Relaxed surfaces of KSrVO4 (P212121)

Miller indices refer to the conventional cell with roughly a = 7.4 Å, b = 5.8 Å, c = 9.9 Å. A slab's termination, or an adsorbate's site, needn't be the most stable one. Unless it was free, the lattice is the bulk crystal's, which may come from another functional.

A (101) slab (8 K, 32 O, 8 Sr and 8 V atoms), relaxed in r2SCAN with the first 22 atoms held:
56
Lattice="5.8285 0 0 0 12.4206 0 0 0 27.2341" pbc="T T F"
O 2.879 8.711 11.439
V 1.549 7.64 11.477
Sr 1.336 4.385 11.818
Sr 4.492 10.6 11.825
O 1.419 1.769 12.109
K 4.275 1.905 12.217
V 1.366 0.093 12.477
O 1.496 6.815 12.981
K 4.467 6.88 13.142
O 2.834 12.023 13.226
O 0.036 12.177 13.495
O 2.95 4.223 13.739
O 5.748 4.377 14.008
K 1.553 9.519 14.092
O 4.41 9.585 14.253
V 4.28 3.886 14.757
K 1.361 2.074 15.017
O 4.333 2.21 15.125
Sr 1.578 5.8 15.409
Sr 4.25 12.015 15.416
O 5.793 7.688 15.795
V 4.463 8.76 15.758
O 2.924 12.245 7.898
K 1.62 4.903 8.084
O 5.729 0.007 8.251
O 4.4 5.441 8.381
K 1.347 10.265 8.797
V 4.26 11.837 8.837
O 4.36 10.088 9.132
Sr 1.618 1.266 9.484
O 0.079 3.391 9.69
V 4.51 4.385 9.732
Sr 4.276 7.616 9.67
O 3.049 3.502 9.961
O 1.818 6.569 10.171
O 3.9 0.139 10.361
O 4.777 5.449 11.046
O 1.058 11.652 11.054
O 0.077 8.495 11.288
O 2.991 7.905 15.946
O 3.972 4.748 16.18
O 1.863 10.95 16.188
O 0.986 3.84 16.873
O 4.733 9.83 17.063
O 0.135 0.477 17.273
O 2.994 0.588 17.544
V 1.596 12.015 17.502
Sr 1.361 8.783 17.564
Sr 4.532 2.713 17.75
O 1.446 6.312 18.103
V 1.346 4.562 18.398
K 4.261 6.135 18.437
O 1.486 10.958 18.853
O 2.814 3.973 18.983
K 4.534 11.497 19.15
O 0.01 4.155 19.337

A (210) slab (16 K, 64 O, 16 Sr and 16 V atoms), relaxed in r2SCAN with the first 44 atoms held:
112
Lattice="9.9422 0 0 0 13.8314 0 0 0 28.786" pbc="T T F"
Sr 5.481 3.336 12.102
V 6.622 6.511 12.149
V 3.32 13.581 12.248
O 1.856 10.474 12.269
O 4.2 1.2 12.447
K 6.685 13.153 12.57
K 3.257 6.399 12.673
O 5.78 7.913 12.683
O 0.809 7.922 12.966
K 8.228 9.436 12.976
K 1.714 2.682 13.079
O 9.171 0.803 13.202
V 8.291 2.254 13.401
O 6.827 5.361 13.38
V 1.651 9.324 13.499
Sr 0.51 12.499 13.547
Sr 9.432 5.788 13.677
O 3.115 12.948 13.808
O 6.729 1.916 14.028
O 3.213 8.897 14.069
O 5.742 10.632 14.054
O 4.162 3.588 14.337
O 9.134 3.327 14.449
O 0.771 10.115 14.732
O 8.184 11.85 14.717
O 1.758 4.999 14.758
O 8.086 7.799 14.978
Sr 4.461 1.128 15.109
Sr 5.481 8.248 15.239
V 6.622 11.423 15.286
O 1.856 1.554 15.406
V 3.32 4.662 15.385
O 4.2 6.112 15.584
K 6.685 4.234 15.707
K 3.257 11.311 15.81
O 5.78 12.825 15.82
K 8.228 0.517 16.113
O 0.809 12.834 16.103
K 1.714 7.594 16.216
O 9.171 5.715 16.339
V 8.291 7.166 16.538
O 6.827 10.274 16.517
V 1.651 0.404 16.637
Sr 0.51 3.58 16.684
O 5.365 0.658 8.072
O 4.52 7.522 8.271
O 7.947 1.975 8.529
O 1.945 8.847 8.541
O 8.043 11.86 8.825
V 6.384 1.619 9.048
Sr 4.265 5.286 9.092
O 1.74 5.407 9.104
V 3.51 8.636 9.106
Sr 5.634 12.318 9.197
O 4.327 10.151 9.337
K 6.79 8.506 9.354
O 5.55 3.092 9.506
K 3.173 1.609 9.564
K 8.248 4.365 9.7
K 1.646 11.33 9.81
O 0.795 2.878 10.065
O 9.202 9.674 10.181
V 8.357 11.158 10.316
O 6.667 0.595 10.404
V 1.55 4.365 10.431
Sr 9.203 0.914 10.534
Sr 0.708 7.675 10.452
O 3.243 8.012 10.695
O 5.752 5.703 10.912
O 3.153 4.053 10.997
O 6.791 10.845 10.985
O 4.185 12.5 11.22
O 9.198 12.282 11.318
O 8.161 6.947 11.533
O 1.785 0.079 11.551
O 0.699 5.259 11.604
O 8.077 2.904 11.845
Sr 4.471 10.037 11.98
Sr 9.442 10.71 16.806
O 3.106 4.012 16.941
O 5.67 1.657 17.182
O 6.756 6.837 17.235
O 3.19 13.8 17.253
O 4.227 8.465 17.468
O 9.156 8.247 17.566
O 8.124 2.863 17.789
O 1.82 9.902 17.801
O 0.78 1.212 17.874
O 8.215 12.735 18.091
Sr 4.232 6.002 18.252
Sr 5.679 13.073 18.333
V 6.522 2.551 18.355
O 1.696 6.321 18.382
V 3.385 9.59 18.47
O 4.231 11.073 18.605
O 5.766 4.037 18.721
K 6.617 9.417 18.976
K 3.277 2.551 19.085
K 8.144 5.307 19.222
O 0.579 3.824 19.28
O 9.298 10.596 19.449
K 1.818 12.241 19.432
Sr 0.663 8.429 19.589
O 6.711 1.509 19.682
Sr 9.237 1.63 19.694
V 1.413 5.297 19.738
V 8.481 12.111 19.68
O 3.071 8.887 19.961
O 6.916 11.9 20.245
O 2.976 4.94 20.257
O 9.491 13.226 20.515
O 0.393 6.258 20.714

A (111) slab (12 K, 48 O, 12 Sr and 12 V atoms), relaxed in r2SCAN with the first 32 atoms held:
84
Lattice="9.4549 0 0 3.593 10.9503 0 0 0 28.186" pbc="T T F"
K 7.269 10.566 11.947
Sr 7.351 0.939 11.953
K 3.628 8.808 12.072
O 6.499 7.716 12.189
Sr 9.141 7.342 12.376
O 5.101 2.12 12.54
K 6.441 4.671 12.856
O 9.478 9.873 13.109
O 2.463 2.992 13.151
O 8.453 2.68 13.592
V 3.956 2.479 13.772
O 9.644 5.226 13.814
Sr 2.766 5.534 13.859
V 6.161 7.917 13.852
O 11.119 7.911 14.121
O 5.57 9.502 14.147
O 11.895 10.61 14.102
Sr 0.976 0.983 14.291
V 10.592 9.53 14.341
O 5.016 6.747 14.378
O 7.654 7.777 14.645
O 3.618 1.083 14.697
V 8.979 3.897 14.682
O 4.547 3.731 14.786
K 6.489 1.703 15.604
O 10.094 3.182 15.742
O 7.677 4.416 15.659
O 9.927 9.731 15.914
K 3.676 8.642 16.114
Sr 7.351 9.966 16.12
K 9.49 6.885 16.239
O 2.906 5.792 16.356
K 7.418 1.673 7.968
O 10.301 9.608 8.001
O 8.461 4.157 8.303
Sr 3.173 9.275 8.605
K 9.98 6.267 8.696
O 9.534 0.677 8.901
O 5.912 4.978 9.054
O 2.634 4.611 9.515
V 7.427 4.429 9.592
O 3.793 7.207 9.619
V 9.7 9.827 9.59
O 5.584 0.476 9.881
Sr 6.295 7.413 9.867
O 8.56 8.611 10.048
O 5.237 9.731 9.997
O 2.542 1.476 10.103
V 1.208 0.457 10.162
Sr 4.496 2.928 10.232
O 7.141 2.967 10.471
V 3.145 5.854 10.517
O 11.137 9.655 10.523
O 8.091 5.679 10.603
K 10.121 3.558 11.276
O 11.267 6.375 11.46
O 4.249 5.185 11.628
O 0.454 0.657 11.705
Sr 5.532 5.374 16.593
O 1.546 0.098 16.712
O 8.373 0.979 17.131
K 2.875 2.803 17.152
O 5.738 7.847 17.625
V 0.369 0.551 17.887
O 4.828 0.695 17.855
Sr 8.636 3.556 17.934
O 6.074 3.285 17.976
V 2.44 6.003 17.99
O 8.326 8.617 18.224
O 10.581 5.027 18.325
O 11.565 7.689 18.252
Sr 10.453 10.023 18.312
O 7.481 5.88 18.359
V 7.095 7.515 18.654
O 0.932 1.88 18.755
V 5.528 1.903 18.9
O 3.853 5.699 18.929
O 3.607 10.181 18.949
Sr 4.157 8.027 19.617
O 6.821 1.161 19.68
K 2.881 0.332 19.928
O 4.385 2.411 20.021
O 6.459 7.721 20.232
K 5.758 4.719 20.342

A (001) slab (8 K, 32 O, 8 Sr and 8 V atoms), relaxed in r2SCAN:
56
Lattice="5.8285 0 0 0 7.4447 0 0 0 34.4246" pbc="T T F"
O 2.968 1.494 8.107
O 5.758 1.809 8.101
Sr 1.588 3.498 8.078
V 4.307 2.128 8.917
O 1.417 5.818 8.958
K 4.265 6.434 8.974
O 3.995 3.818 9.053
K 1.353 1.042 10.486
O 4.358 1.441 10.504
O 1.13 3.652 10.538
V 1.369 5.342 10.592
O 2.822 5.782 11.398
O 0.007 6.019 11.376
Sr 4.473 3.745 11.74
Sr 4.262 0.037 12.745
O 0.08 2.001 13.078
O 2.89 2.3 13.051
V 1.549 1.677 13.906
K 1.556 4.887 13.961
O 4.415 5.095 13.97
O 1.843 0.015 14.085
O 4.761 7.439 15.368
O 1.497 2.364 15.48
K 4.469 2.562 15.508
V 4.464 5.779 15.546
O 5.797 5.155 16.414
O 2.998 5.454 16.384
Sr 1.34 7.437 16.702
Sr 1.574 3.715 17.723
O 2.945 1.433 18.011
O 5.745 1.732 18.041
V 4.279 2.057 18.878
O 1.417 6.087 18.945
K 4.274 6.285 18.917
O 3.982 3.716 19.056
O 1.071 3.737 20.339
K 1.359 1.164 20.464
O 4.328 1.373 20.454
V 1.365 5.399 20.519
O 2.834 5.723 21.347
O 0.024 6.022 21.373
Sr 4.481 3.759 21.679
Sr 4.27 0.023 22.684
O 0.092 2.059 23.027
O 2.908 2.297 23.049
V 1.545 1.619 23.833
K 1.561 4.764 23.938
O 4.384 5.164 23.921
O 1.785 7.374 23.887
O 4.747 0.095 25.371
O 1.497 2.096 25.467
K 4.478 2.712 25.451
V 4.436 5.851 25.507
O 5.775 5.217 26.318
O 2.985 5.531 26.324
Sr 1.326 7.221 26.346
